Relaxed structures: amorphous Hf73Al27 oxynitride with 16% N

A learned potential made each cell by melting and quenching, and DFT then relaxed it at 0 K.

A cell of the glass, with its volume free (Al10Hf27N10O54), relaxed in r2SCAN+rVV10:
101
Lattice="10.6722 0 0 0 10.6722 0 0 0 10.6722" pbc="T T T"
Hf 8.015 3 0.043
O 1.576 3.653 0.239
O 4.122 2.756 0.334
O 9.712 1.929 0.421
O 0.821 6.307 0.719
O 6.717 9.508 0.742
O 4.315 0.141 0.768
O 6.606 1.707 0.881
Hf 10.243 0.094 0.983
Al 2.517 6.757 0.978
Al 7.385 7.957 0.969
O 0.688 9.015 1.138
N 5.792 6.92 1.312
O 1.883 0.467 1.415
O 3.055 8.383 1.56
O 9.026 7.962 1.725
O 8.176 3.986 1.821
Hf 3.534 1.659 1.943
Hf 1.101 4.596 1.963
Hf 6.584 5.183 2.117
Hf 6.581 0.138 2.212
O 8.614 0.151 2.19
N 2.727 5.767 2.542
Hf 4.585 7.737 2.92
Hf 1.708 9.496 2.868
O 10.614 3.077 2.96
O 2.447 3.136 3.058
O 10.27 5.535 3.076
O 0.096 0.094 3.235
N 5.052 1.321 3.244
O 5.428 4.034 3.324
Al 9.189 4.102 3.27
N 7.62 6.238 3.422
Hf 9.469 7.378 3.618
N 5.768 9.224 3.57
O 2.577 0.52 3.831
Al 9.044 0.177 3.99
Hf 3.588 4.669 3.982
Hf 1.008 1.819 4.15
O 0.653 8.278 4.129
O 7.392 0.904 4.183
O 3.191 8.824 4.193
O 4.577 6.403 4.415
O 8.542 9.126 4.444
Hf 6.294 2.51 4.685
N 8.152 3.679 4.699
Hf 4.455 10.572 4.674
O 9.89 1.44 5.118
Al 6.88 8.829 5.052
Hf 7.503 5.569 5.36
O 9.213 6.609 5.56
O 4.665 1.763 5.803
O 1.88 2.474 5.819
O 6.438 7.275 5.805
O 3.027 4.918 5.914
Hf 1.83 8.634 5.886
O 5.836 4.486 6.086
O 5.977 9.967 6.129
Hf 9.217 2.833 6.443
O 0 4.383 6.549
O 3.32 10.254 6.462
Hf 4.705 6.282 6.573
O 7.184 2.09 6.656
O 0.963 7.051 6.702
O 0.739 9.929 6.829
Al 1.744 4.113 6.933
Al 10.13 6.075 6.922
O 3.429 7.785 6.89
Al 7.017 0.355 7.218
Hf 3.207 1.526 7.242
O 8.449 10.099 7.231
O 8.132 4.81 7.463
N 9.829 1.777 8.042
Hf 4.585 9.207 7.993
Hf 6.318 3.769 8.084
O 5.687 7.458 8.132
Hf 10.091 10.444 8.211
N 2.011 2.835 8.323
O 4.703 5.119 8.365
O 2.037 5.314 8.369
O 4.608 2.566 8.457
Al 1.244 6.84 8.476
O 5.982 10.587 8.577
N 10.06 6.589 8.702
O 3.449 0.22 8.928
O 7.042 2.188 9.149
Al 8.559 5.541 9.245
Hf 0.315 2.554 9.533
O 1.431 8.255 9.505
Hf 3.206 3.989 9.564
O 0.854 0.479 9.805
O 9.513 4.084 9.774
O 4.068 8.496 9.773
Hf 5.362 6.525 9.886
Hf 5.317 1.236 9.989
N 6.806 4.766 9.96
O 9.494 9.62 10.084
O 8.088 7.026 10.28
O 3.554 5.868 10.536
Hf 10.136 7.715 10.541
Hf 2.544 9.828 10.458

A cell of the glass, with its volume free (Al10Hf26N10O52), relaxed in r2SCAN+rVV10:
98
Lattice="10.4859 0 0 0 10.4859 0 0 0 10.4859" pbc="T T T"
O 5.673 4.513 0.006
Hf 8.456 7.863 0.227
O 4.302 2.225 0.273
N 0.213 5.494 0.567
O 7.608 5.964 0.704
O 2.961 7.79 0.739
O 0.328 0.281 0.842
O 8.839 3.519 0.777
O 6.88 1.326 1.027
Hf 8.927 1.359 0.951
O 6.322 8.185 1.313
O 8.445 9.828 1.322
O 4.764 10.358 1.267
Al 3.346 1.064 1.383
Hf 0.767 3.648 1.37
Hf 1.247 7.143 1.416
Hf 4.318 4.035 1.456
Al 8.923 5.161 1.815
N 2.556 2.897 2.022
Hf 6.569 10.031 2.144
O 8.882 7.064 2.285
O 10.254 2.002 2.417
O 4.754 5.772 2.391
O 0.565 8.605 2.62
Hf 6.694 6.786 2.798
Hf 0.734 0.134 2.871
O 7.45 4.851 2.948
N 2.784 0.369 3.008
O 1.857 5.91 2.967
O 4.96 2.92 3.119
O 10.141 4.46 3.116
Al 9.436 8.323 3.57
N 7.858 1.632 3.718
O 3.704 8.032 3.728
O 7.564 8.661 3.713
Hf 2.986 2.374 4.041
Hf 6.736 3.34 4.034
O 5.665 10.256 4
Hf 3.711 6.16 4.125
Al 0.556 5.775 4.314
N 9.722 10.14 4.311
Hf 9.757 2.565 4.4
Hf 3.696 9.8 4.498
O 1.127 1.71 4.598
O 5.774 6.448 4.636
O 10.029 7.13 4.68
O 3.121 4.211 4.924
Hf 7.515 0.051 4.967
O 8.344 3.657 5.343
O 1.992 6.442 5.445
O 3.832 1.238 5.472
O 0.316 4.47 5.624
O 5.864 4.154 5.665
O 1.902 9.407 5.658
Al 6.513 5.893 6.238
Hf 0.095 10.283 6.173
O 8.298 6.062 6.309
O 9.701 1.705 6.411
Al 9.231 4.623 6.502
N 6.46 1.126 6.575
O 4.388 9.394 6.623
Hf 2.242 4.726 6.706
O 8.505 9.822 6.71
O 6.58 7.678 6.845
Al 4.708 0.604 6.865
Hf 1.964 7.833 7.019
O 3.846 6.7 7.115
Hf 5.636 3.181 7.4
Al 5.016 8.002 7.441
O 0.076 8.479 7.369
Hf 8.572 7.757 7.458
O 1.606 3.003 7.552
N 3.84 4.144 7.911
N 6.322 5.104 8.033
O 1.26 6.032 8.046
O 0.801 0.447 8.096
O 4.205 1.665 8.149
Hf 7.497 0.351 8.262
Hf 10.326 2.331 8.28
N 9.415 4.157 8.287
O 2.611 8.759 8.74
O 6.754 2.458 9.022
Hf 4.59 5.607 9.127
N 8.81 6.555 9.076
O 7.96 8.997 9.061
Hf 2.885 2.822 9.182
Al 10.401 5.618 9.187
O 5.08 7.645 9.182
O 5.745 10.411 9.262
O 9.007 1.159 9.398
Hf 7.664 4.675 9.579
Hf 1.039 9.799 9.684
O 0.954 2.704 10.043
Al 5.76 1.474 10.173
Hf 4.136 9.058 10.285
O 2.736 0.21 10.383
O 3.093 4.623 10.352
O 0.054 8.192 10.46

A cell of the glass, with its volume free (Al10Hf27N10O54), relaxed in r2SCAN+rVV10:
101
Lattice="10.6226 0 0 0 10.6226 0 0 0 10.6226" pbc="T T T"
Hf 6.259 2.59 0.121
Hf 5.767 6.164 0.113
Hf 3.342 8.263 0.537
O 1.617 7.012 0.562
Hf 9.47 2.04 0.732
Hf 6.307 9.758 0.75
O 9.575 5.563 1.05
O 4.78 3.248 1.259
Hf 0.297 9.667 1.257
O 7.831 0.399 1.425
Hf 0.912 5.3 1.454
O 4.426 9.768 1.504
O 7.784 2.961 1.567
O 4.423 6.916 1.588
O 0.084 3.119 1.9
O 2.561 4.179 1.859
O 6.559 5.615 1.978
Hf 8.244 6.809 2.193
O 7.113 8.658 2.191
O 2.027 9.312 2.222
O 10.264 0.641 2.5
N 9.674 8.527 2.634
O 2.423 1.692 2.713
O 5.054 1.366 3.021
Hf 3.444 10.591 3.046
Hf 3.921 3.264 3.087
Al 5.392 6.432 3.084
Al 0.695 1.956 3.223
Hf 8.34 10.109 3.249
Hf 8.107 3.373 3.508
N 0.985 6.269 3.461
O 8.937 5.209 3.642
O 4.283 5.193 3.725
O 4.417 7.795 4.025
O 6.866 6.994 4.054
O 8.09 1.359 4.24
O 10.106 2.97 4.384
Hf 0.092 8.217 4.381
Hf 2.821 6.445 4.457
O 6.65 9.93 4.516
N 6.481 3.398 4.678
Hf 0.023 4.984 4.845
Al 5.976 8.32 4.761
O 1.136 1.228 4.925
Hf 5.836 1.255 4.885
O 1.971 8.546 4.911
O 3.802 2.549 4.984
N 3.972 10.563 5.04
O 2.083 4.562 5.156
N 9.64 9.827 5.254
Hf 9.771 1.308 5.725
O 9.959 6.84 5.668
Al 2.697 1.139 5.822
Al 3.273 3.773 6.273
Hf 3.409 8.978 6.285
O 3.027 6.877 6.413
O 5.382 8.189 6.427
O 8.403 2.656 6.721
Hf 6.643 3.786 6.656
O 4.769 4.647 6.704
O 5.747 1.925 6.944
O 10.43 4.699 6.868
Al 9.314 9.348 7.031
O 2.92 2.291 7.161
Al 9.216 6.284 7.211
N 2.783 10.457 7.514
O 8.521 0.266 7.554
N 0.148 1.716 7.63
O 7.944 5.137 7.692
N 8.304 7.96 7.723
O 2.466 4.56 7.85
O 5.644 10.226 7.933
O 0.241 9.178 7.983
Hf 3.853 5.96 8.071
Hf 6.278 8.256 8.215
Al 9.038 2.077 8.294
Hf 0.723 3.662 8.327
Hf 4.287 1.212 8.365
O 5.737 6.408 8.56
Al 7.092 0.322 8.667
Hf 1.238 0.347 8.808
O 10.123 6.363 8.825
O 2.965 7.64 8.938
O 4.785 2.967 9.299
Hf 0.972 7.736 9.294
O 7.745 1.74 9.478
N 9.667 3.317 9.624
Al 8.643 8.136 9.61
O 2.498 1.745 9.685
O 7.498 9.524 9.662
Hf 8.642 5.132 9.819
O 6.791 4.424 10.117
O 3.951 5.377 10.062
O 5.566 0.716 10.158
O 1.362 4.408 10.208
O 5.245 8.309 10.192
O 1.803 9.484 10.266
O 10.461 0.55 10.452
Hf 3.184 3.58 10.529
O 10.079 8.479 10.48
N 7.707 6.95 10.603

A cell of the glass, with its volume free (Al10Hf26N10O52), relaxed in r2SCAN+rVV10:
98
Lattice="10.5032 0 0 0 10.5032 0 0 0 10.5032" pbc="T T T"
Hf 4.825 1.433 0.009
O 9.214 2.157 0.035
Hf 0.687 2.523 0.064
Hf 1.808 6.975 0.149
Al 3.99 4.846 0.277
O 6.099 10.301 0.444
O 1.024 0.653 0.7
Al 9.346 5.546 0.77
O 8.267 6.964 0.792
O 5.815 4.859 0.923
N 5.728 7.49 0.86
Hf 7.966 0.785 1.033
O 0.606 8.466 0.982
O 3.38 8.585 1.295
N 3.063 5.871 1.567
O 8.711 9.289 1.558
N 3.87 1.34 1.811
O 0.289 6.11 1.753
O 8.635 4.422 1.943
Hf 2.392 10.384 1.906
O 1.069 3.267 1.996
Al 4.285 7.155 1.996
Hf 7.131 8.019 2.331
Hf 6.792 3.946 2.427
O 6.687 1.928 2.509
O 9.108 1.143 2.816
Hf 10.362 8.143 2.843
Hf 1.532 5.08 2.927
O 1.633 8.923 3.269
N 5.362 7.012 3.448
O 8.555 7.055 3.403
Hf 4.903 1.637 3.535
O 5.005 3.785 3.519
O 1.546 0.868 3.626
N 6.711 9.634 3.584
Hf 0.074 2.243 3.686
O 3.988 10.253 4.027
O 0.004 4.237 4.122
O 0.563 6.65 4.236
O 9.68 9.394 4.356
O 7.355 4.52 4.453
O 2.855 5.411 4.47
Hf 8.088 0.254 4.594
Hf 9.108 5.632 4.731
Hf 5.206 8.694 4.704
Hf 4.884 5.464 4.875
Hf 2.185 9.923 5.059
O 9.054 2.071 5.237
O 3.283 8.205 5.272
O 4.069 1.979 5.373
O 6.489 1.436 5.461
O 1.119 2.436 5.637
Hf 1.972 6.785 5.805
O 6.076 7.031 5.865
Al 9.746 8.646 5.996
Hf 7.27 3.212 6.194
O 5.446 4.069 6.217
O 0.993 8.623 6.174
N 9.034 6.976 6.334
Al 2.671 2.158 6.369
O 9.01 4.355 6.532
O 5.612 9.611 6.494
Al 4.9 0.747 6.576
N 8.391 9.77 6.604
O 3.726 6.141 6.742
N 2.857 0.346 6.863
Hf 10.186 2.624 7.031
Hf 7.141 8.115 7.13
O 2.907 3.602 7.367
O 1.039 5.849 7.353
O 0.017 0.769 7.746
O 8.287 2.025 7.859
Al 8.829 0.307 8.029
O 5.136 1.678 8.089
Hf 4.838 3.663 8.145
Hf 9.563 5.756 8.074
O 6.859 3.944 8.189
Al 4.274 6.887 8.197
Al 1.705 4.48 8.326
Hf 1.81 0.032 8.639
N 0.056 3.776 8.677
N 5.769 7.828 8.676
O 8.25 7.312 8.778
O 0.49 9.012 8.986
O 1.913 1.946 9.15
O 4.801 5.502 9.212
O 3.118 7.716 9.253
Al 7.973 3.085 9.423
O 8.483 10.217 9.639
O 8.403 4.846 9.831
O 3.547 10.457 9.836
O 2.3 5.055 9.854
O 10.429 6.47 9.862
Hf 6.69 6.297 9.995
O 4.154 3.247 10.083
Hf 9.482 8.504 10.167
Hf 4.83 8.882 10.187
O 6.778 2.234 10.45

A cell of the glass, with its volume free (Al10Hf27N10O54), relaxed in r2SCAN+rVV10:
101
Lattice="10.7328 0 0 0 10.7328 0 0 0 10.7328" pbc="T T T"
Hf 8.454 3.822 0.127
N 2.786 9.656 0.163
N 1.473 1.547 0.264
N 8.359 8.167 0.285
O 6.133 6.948 0.499
Hf 4.416 5.857 0.817
Hf 3.231 0.582 1.136
Al 6.114 1.394 1.242
Hf 8.95 9.886 1.249
O 8.747 5.534 1.255
O 0.421 6.522 1.268
Hf 2.105 7.937 1.342
O 0.374 9.535 1.363
O 7.144 10.723 1.522
O 10.287 3.511 1.57
O 7.096 2.836 1.667
Al 0.609 2.087 1.89
Hf 7.541 6.972 2.036
O 3.092 5.324 2.15
O 3.91 7.758 2.236
N 4.905 0.882 2.571
O 10.142 0.993 2.703
Hf 10.39 5.228 2.661
O 1.972 2.724 2.838
N 6.016 5.796 2.797
N 2.256 0.122 2.951
O 9.285 8.909 3.008
Hf 6.286 3.841 3.233
O 6.76 8.555 3.157
Al 6.099 10.337 3.215
O 4.429 3.385 3.411
Al 2.772 4.218 3.421
O 1.291 7.97 3.388
Hf 0.55 9.853 3.496
O 8.95 6.307 3.672
Hf 5.066 7.456 3.872
Hf 3.375 1.527 3.952
N 1.212 5.141 4.078
O 7.499 0.247 4.173
Al 8.378 9.471 4.403
O 5.023 9.549 4.497
Hf 9.183 1.518 4.557
O 9.768 3.605 4.617
O 7.319 3.059 4.735
O 9.85 10.356 4.966
Hf 1.595 6.859 5.082
O 3.431 7.575 5.116
O 2.855 3.359 5.221
O 0.503 1.686 5.324
Al 8.947 6.864 5.346
O 5.729 6.506 5.548
Hf 0.846 3.729 5.671
O 8.043 8.369 5.723
O 10.554 7.448 5.814
O 1.53 9.477 5.83
N 3.306 0.852 5.906
Hf 3.671 9.513 5.929
Hf 8.304 3.72 6.393
O 8.193 5.719 6.378
O 8.74 1.691 6.626
Hf 1.403 0.647 6.753
Al 3.629 2.758 6.827
O 1.395 5.412 6.822
O 10.192 3.811 7.266
Hf 6.11 5.939 7.324
Al 8.082 8.846 7.436
N 4.367 4.41 7.517
O 1.971 2.57 7.585
Hf 0.564 8.389 7.638
O 6.895 4.003 7.736
O 4.557 9.651 7.662
O 2.439 7.516 7.754
O 9.663 9.615 7.772
O 7.284 10.327 7.933
O 4.704 1.798 7.957
Al 10.672 5.233 8.162
O 10.164 6.882 8.279
O 7.291 7.557 8.348
O 0.239 1.007 8.448
O 1.915 9.952 8.36
Hf 8.845 0.895 8.531
Hf 3.04 5.596 8.575
O 4.804 6.857 8.583
Hf 5.646 0.273 8.87
Hf 5.443 3.374 9.13
Hf 3.583 8.546 9.244
O 1.252 4.704 9.298
O 7.1 1.691 9.394
Hf 0.821 2.723 9.399
O 9.425 5.094 9.605
O 9.561 2.572 9.702
O 0.528 8.333 9.817
Al 6.735 8.003 9.996
O 5.505 9.286 9.976
Hf 0.834 10.334 10.127
O 3.989 4.4 10.156
O 9.52 0.014 10.301
O 6.661 4.405 10.334
Hf 9.9 6.895 10.417
N 3.026 6.937 10.471
O 4.901 1.404 10.639
